Relaxed crystal structures

Te2Se (P63mc), relaxed in vdW-DF-cx:
{"group": "P6_3mc", "cell": {"a": 4.058, "c": 12.247}, "sites": [["Te", "2a", 0, 0, 0], ["Te", "2b", "1/3", "2/3", 0.156], ["Se", "2b", "1/3", "2/3", 0.7913]]}

Tl2Ag2GeTe4 (Fmm2), relaxed in vdW-DF-cx:
{"group": "Fmm2", "cell": {"a": 11.568, "b": 12.204, "c": 7.325}, "sites": [["Tl", "8b", 0.25, 0.25, 0], ["Ag", "8c", 0, 0.1158, 0.1029], ["Ge", "4a", 0, 0, 0.5128], ["Te", "8c", 0, 0.1683, 0.7383], ["Te", "8d", 0.182, 0, 0.2931]]}

Ac6PtTe5 (C2/m), relaxed in vdW-DF-cx:
{"group": "C2/m", "cell": {"a": 8.127, "b": 13.956, "c": 8.012, "beta": 109.73}, "sites": [["Pt", "2a", 0, 0, 0], ["Ac", "4i", 0.2286, 0, 0.7545], ["Ac", "8j", 0.2299, 0.1545, 0.231], ["Te", "2d", 0, 0.5, 0.5], ["Te", "4g", 0, 0.3363, 0], ["Te", "4h", 0, 0.1816, 0.5]]}

PbBi2Te4 (R-3m), relaxed in vdW-DF-cx:
{"group": "R-3m", "cell": {"a": 4.435, "c": 41.567}, "sites": [["Pb", "3a", 0, 0, 0], ["Bi", "6c", 0, 0, 0.4283], ["Te", "6c", 0, 0, 0.1359], ["Te", "6c", 0, 0, 0.2867]]}

Ge2Te3 (R-3m), relaxed in vdW-DF-cx:
{"group": "R-3m", "cell": {"a": 4.029, "c": 28.357}, "sites": [["Ge", "6c", 0, 0, 0.3984], ["Te", "3a", 0, 0, 0], ["Te", "6c", 0, 0, 0.2119]]}

BiIn3Te2 (I4/mmm), relaxed in vdW-DF-cx:
{"group": "I4/mmm", "cell": {"a": 4.392, "c": 18.476}, "sites": [["Bi", "2a", 0, 0, 0], ["In", "2b", 0, 0, 0.5], ["In", "4e", 0, 0, 0.1665], ["Te", "4e", 0, 0, 0.3299]]}

Tl2Ag2GeTe4 (P2/c), relaxed in vdW-DF-cx:
{"group": "P2/c", "cell": {"a": 5.661, "b": 6.566, "c": 14.27, "beta": 89.92}, "sites": [["Tl", "4g", 0.7799, 0.2614, 0.5133], ["Ge", "2e", 0, 0.0767, 0.25], ["Ag", "2e", 0, 0.5584, 0.25], ["Ag", "2f", 0.5, 0.5598, 0.25], ["Te", "4g", 0.2597, 0.288, 0.3709], ["Te", "4g", 0.7462, 0.8477, 0.3645]]}
